Relaxed structures from a DFT study of CH4 adsorbed on bare bixbyite In2O3(111)

They can include metastable forms and reference structures, such as a clean host or a free molecule. Learned potentials proposed many of the starting structures, and made any amorphous part.

A slab (CH4In48O72), relaxed in r2SCAN+rVV10 with the first 40 atoms held:
125
Lattice="14.3236 0 0 -7.1618 12.4046 0 0 0 25" pbc="T T F"
O -0.072 6.263 5
O 1.769 9.211 5
O -1.705 9.331 5
O 3.417 6.011 5.369
O -3.668 6.436 5.37
O 0.243 12.359 5.369
O 10.505 0.03 5.508
O 8.788 2.981 5.468
O 1.933 3.287 5.507
O 5.347 3.3 5.468
O 7.343 6.12 5.468
O 9.039 9.083 5.508
In -0.003 8.268 5.784
In 6.966 1.944 5.857
In 9.152 5.06 5.857
In 5.36 5.396 5.857
In -1.804 5.543 5.966
In 3.259 8.071 5.965
In -1.462 11.191 5.966
In 10.611 2.016 6.104
In 3.6 2.203 6.105
In 1.517 5.307 6.093
In 7.268 8.181 6.105
In -3.327 8.433 6.094
In 1.802 11.065 6.093
In 0.326 2.225 6.333
In -5.4 11.005 6.333
In 5.066 11.575 6.333
O 1.904 0.682 6.372
O 12.775 1.308 6.37
O 6.798 10.41 6.373
O 5.116 0.781 6.595
O 11.085 4.04 6.595
O 5.277 7.579 6.595
O -0.346 4.232 6.854
O 3.665 9.989 6.854
O -3.326 10.585 6.854
O 1.596 7.308 7.069
O -1.633 7.364 7.07
O 0.03 10.133 7.069
O 7.217 2.199 7.958
O 5.452 5.051 7.959
O 8.806 5.154 7.957
O 10.518 1.814 8.233
O 3.471 2.385 8.235
O 7.489 8.201 8.234
O 1.93 4.866 8.371
O -3.916 8.296 8.37
O 1.977 11.642 8.367
O 0.308 1.987 8.468
O -5.597 11.139 8.468
O 5.281 11.679 8.468
In 2.045 0.824 8.83
In 5.348 1.289 8.756
In 12.58 1.359 8.833
In 10.528 3.988 8.754
In 5.601 7.124 8.755
In 6.85 10.217 8.827
In -0.003 4.133 8.975
In 7.159 4.135 8.973
In -3.583 10.336 8.974
In 3.578 10.337 8.973
In 1.737 6.908 9.118
In -2.05 7.442 9.118
In 0.306 10.454 9.119
In 8.716 1.144 9.188
In 3.791 4.28 9.194
In 8.97 6.978 9.192
O -0.314 6.279 9.482
O 1.878 8.992 9.481
O -1.571 9.532 9.478
O -1.936 3.4 9.58
O 5.18 9.028 9.578
O -3.252 12.376 9.579
O 6.828 0.065 9.713
O 10.848 5.882 9.713
O 3.801 6.453 9.715
O 5.513 3.115 9.99
O 8.865 3.222 9.985
O 7.1 6.07 9.988
O 1.628 0.902 10.88
O 12.717 0.958 10.884
O 7.127 10.539 10.877
O 0.34 4.034 11.096
O -3.839 10.088 11.095
O 3.493 10.682 11.093
O 9.044 0.695 11.335
O 3.235 4.226 11.355
O 9.202 7.487 11.352
In -0.331 6.041 11.616
O 1.544 6.96 11.582
O -1.909 7.584 11.579
In 2.092 9.099 11.616
In -1.766 9.667 11.612
O 0.357 10.259 11.567
In 7.061 0.084 11.844
In 10.719 6.065 11.842
In 3.707 6.251 11.845
In 5.356 9.605 11.849
In -1.526 2.958 11.858
In -3.837 12.239 11.856
In 11.051 0.192 11.988
In 1.798 2.724 11.983
In 8.62 9.481 11.981
In 8.96 2.873 12.084
In 5.168 3.205 12.091
In 7.353 6.323 12.089
In 7.158 12.402 12.163
O -1.939 4.978 12.441
O 3.815 8.238 12.445
O -1.877 11.59 12.441
O 6.979 2.146 12.483
O 8.973 4.968 12.48
O 5.531 5.286 12.481
O 3.663 1.831 12.581
O 10.898 2.253 12.59
O 6.914 8.313 12.579
O 0.066 2.003 12.949
O -5.461 11.341 12.948
O 5.389 11.457 12.95
H 1.39 11.004 13.96
H 9.272 0.199 14.317
H 3.15 11.144 14.289
C 2.158 11.533 14.529
H 1.975 11.387 15.591

A slab (CH4In48O72), relaxed in r2SCAN+rVV10 with the first 40 atoms held:
125
Lattice="14.3236 0 0 -7.1618 12.4046 0 0 0 25" pbc="T T F"
O -0.072 6.263 5
O 1.769 9.211 5
O -1.705 9.331 5
O 3.417 6.011 5.369
O -3.668 6.436 5.37
O 0.243 12.359 5.369
O 10.505 0.03 5.508
O 8.788 2.981 5.468
O 1.933 3.287 5.507
O 5.347 3.3 5.468
O 7.343 6.12 5.468
O 9.039 9.083 5.508
In -0.003 8.268 5.784
In 6.966 1.944 5.857
In 9.152 5.06 5.857
In 5.36 5.396 5.857
In -1.804 5.543 5.966
In 3.259 8.071 5.965
In -1.462 11.191 5.966
In 10.611 2.016 6.104
In 3.6 2.203 6.105
In 1.517 5.307 6.093
In 7.268 8.181 6.105
In -3.327 8.433 6.094
In 1.802 11.065 6.093
In 0.326 2.225 6.333
In -5.4 11.005 6.333
In 5.066 11.575 6.333
O 1.904 0.682 6.372
O 12.775 1.308 6.37
O 6.798 10.41 6.373
O 5.116 0.781 6.595
O 11.085 4.04 6.595
O 5.277 7.579 6.595
O -0.346 4.232 6.854
O 3.665 9.989 6.854
O -3.326 10.585 6.854
O 1.596 7.308 7.069
O -1.633 7.364 7.07
O 0.03 10.133 7.069
O 7.221 2.196 7.957
O 5.454 5.051 7.958
O 8.807 5.152 7.959
O 10.518 1.814 8.234
O 3.472 2.384 8.233
O 7.488 8.201 8.235
O 1.929 4.867 8.366
O -3.916 8.296 8.37
O 1.978 11.643 8.37
O 0.309 1.988 8.468
O -5.597 11.139 8.468
O 5.28 11.68 8.468
In 2.046 0.825 8.831
In 5.35 1.288 8.754
In 12.582 1.36 8.83
In 10.529 3.987 8.755
In 5.6 7.124 8.756
In 6.85 10.217 8.83
In -0.002 4.134 8.974
In 7.161 4.132 8.973
In -3.584 10.337 8.975
In 3.578 10.336 8.974
In 1.737 6.907 9.118
In -2.052 7.443 9.118
In 0.307 10.454 9.118
In 8.718 1.143 9.192
In 3.792 4.28 9.187
In 8.969 6.977 9.193
O -0.316 6.28 9.479
O 1.875 8.993 9.481
O -1.569 9.533 9.481
O -1.935 3.401 9.579
O 5.179 9.03 9.578
O -3.251 12.377 9.58
O 6.83 0.064 9.713
O 10.847 5.882 9.714
O 3.8 6.455 9.715
O 5.519 3.11 9.986
O 8.867 3.216 9.989
O 7.1 6.068 9.988
O 1.63 0.906 10.881
O 12.724 0.96 10.88
O 7.126 10.539 10.879
O 0.34 4.039 11.096
O -3.841 10.088 11.096
O 3.491 10.681 11.096
O 3.24 4.216 11.328
O 9.042 0.688 11.353
O 9.199 7.486 11.353
In -0.337 6.044 11.612
O 1.539 6.958 11.574
O -1.913 7.585 11.579
In 2.091 9.094 11.615
In -1.767 9.668 11.615
O 0.358 10.26 11.58
In 7.052 0.085 11.843
In 10.715 6.064 11.843
In 3.696 6.24 11.847
In -1.522 2.96 11.856
In 5.353 9.604 11.855
In -3.84 12.242 11.857
In 11.06 0.195 11.982
In 1.8 2.732 11.983
In 8.618 9.481 11.982
In 8.958 2.87 12.09
In 5.164 3.204 12.085
In 7.349 6.322 12.089
In 14.321 0 12.163
O -1.941 4.98 12.443
O 3.812 8.23 12.441
O -1.883 11.591 12.441
O 6.974 2.146 12.481
O 8.969 4.967 12.481
O 5.528 5.284 12.484
O 3.66 1.833 12.592
O 10.901 2.256 12.58
O 6.913 8.312 12.581
O 0.068 2.006 12.949
O -5.463 11.341 12.949
O 5.388 11.46 12.948
H 1.859 5.194 13.818
H 3.514 5.256 14.516
H 2.587 3.739 14.572
C 2.514 4.827 14.611
H 2.09 5.121 15.568

A slab (CH4In48O72), relaxed in r2SCAN+rVV10 with the first 40 atoms held:
125
Lattice="14.3236 0 0 -7.1618 12.4046 0 0 0 25" pbc="T T F"
O -0.072 6.263 5
O 1.769 9.211 5
O -1.705 9.331 5
O 3.417 6.011 5.369
O -3.668 6.436 5.37
O 0.243 12.359 5.369
O 10.505 0.03 5.508
O 8.788 2.981 5.468
O 1.933 3.287 5.507
O 5.347 3.3 5.468
O 7.343 6.12 5.468
O 9.039 9.083 5.508
In -0.003 8.268 5.784
In 6.966 1.944 5.857
In 9.152 5.06 5.857
In 5.36 5.396 5.857
In -1.804 5.543 5.966
In 3.259 8.071 5.965
In -1.462 11.191 5.966
In 10.611 2.016 6.104
In 3.6 2.203 6.105
In 1.517 5.307 6.093
In 7.268 8.181 6.105
In -3.327 8.433 6.094
In 1.802 11.065 6.093
In 0.326 2.225 6.333
In -5.4 11.005 6.333
In 5.066 11.575 6.333
O 1.904 0.682 6.372
O 12.775 1.308 6.37
O 6.798 10.41 6.373
O 5.116 0.781 6.595
O 11.085 4.04 6.595
O 5.277 7.579 6.595
O -0.346 4.232 6.854
O 3.665 9.989 6.854
O -3.326 10.585 6.854
O 1.596 7.308 7.069
O -1.633 7.364 7.07
O 0.03 10.133 7.069
O 7.221 2.196 7.957
O 5.455 5.051 7.958
O 8.807 5.152 7.959
O 10.518 1.814 8.234
O 3.472 2.384 8.233
O 7.488 8.201 8.235
O 1.929 4.867 8.367
O -3.916 8.297 8.37
O 1.978 11.643 8.37
O 0.309 1.988 8.468
O -5.597 11.139 8.468
O 5.28 11.68 8.468
In 2.046 0.825 8.831
In 5.35 1.288 8.754
In 12.582 1.36 8.83
In 10.529 3.987 8.755
In 5.6 7.124 8.756
In 6.85 10.217 8.83
In -0.001 4.134 8.974
In 7.161 4.132 8.973
In -3.584 10.337 8.975
In 3.578 10.335 8.975
In 1.737 6.907 9.118
In -2.052 7.443 9.118
In 0.307 10.454 9.118
In 8.718 1.143 9.192
In 3.792 4.28 9.187
In 8.969 6.977 9.193
O -0.316 6.28 9.479
O 1.875 8.993 9.481
O -1.569 9.533 9.481
O -1.934 3.401 9.579
O 5.179 9.029 9.579
O -3.251 12.377 9.58
O 6.83 0.064 9.713
O 10.847 5.882 9.714
O 3.8 6.455 9.715
O 5.519 3.11 9.986
O 8.867 3.216 9.989
O 7.1 6.068 9.988
O 1.631 0.906 10.881
O 12.724 0.96 10.88
O 7.126 10.539 10.88
O 0.34 4.039 11.097
O -3.841 10.088 11.096
O 3.491 10.681 11.096
O 3.24 4.216 11.327
O 9.042 0.688 11.353
O 9.2 7.486 11.353
In -0.337 6.044 11.612
O 1.54 6.957 11.576
O -1.913 7.586 11.579
In 2.091 9.094 11.615
In -1.767 9.668 11.615
O 0.359 10.26 11.58
In 7.052 0.085 11.843
In 10.716 6.064 11.843
In 3.696 6.24 11.848
In -1.522 2.961 11.856
In 5.353 9.604 11.855
In -3.84 12.242 11.857
In 11.061 0.195 11.982
In 1.8 2.732 11.983
In 8.618 9.481 11.982
In 8.958 2.87 12.09
In 5.165 3.205 12.085
In 7.349 6.322 12.089
In 14.322 0 12.163
O -1.941 4.98 12.443
O 3.812 8.23 12.441
O -1.883 11.591 12.442
O 6.975 2.146 12.481
O 8.969 4.967 12.481
O 5.528 5.284 12.484
O 3.661 1.834 12.591
O 10.902 2.256 12.581
O 6.913 8.312 12.582
O 0.069 2.006 12.95
O -5.462 11.342 12.949
O 5.388 11.46 12.948
H 1.855 5.137 13.82
H 2.684 3.724 14.549
H 3.498 5.305 14.528
C 2.532 4.802 14.61
H 2.083 5.047 15.57
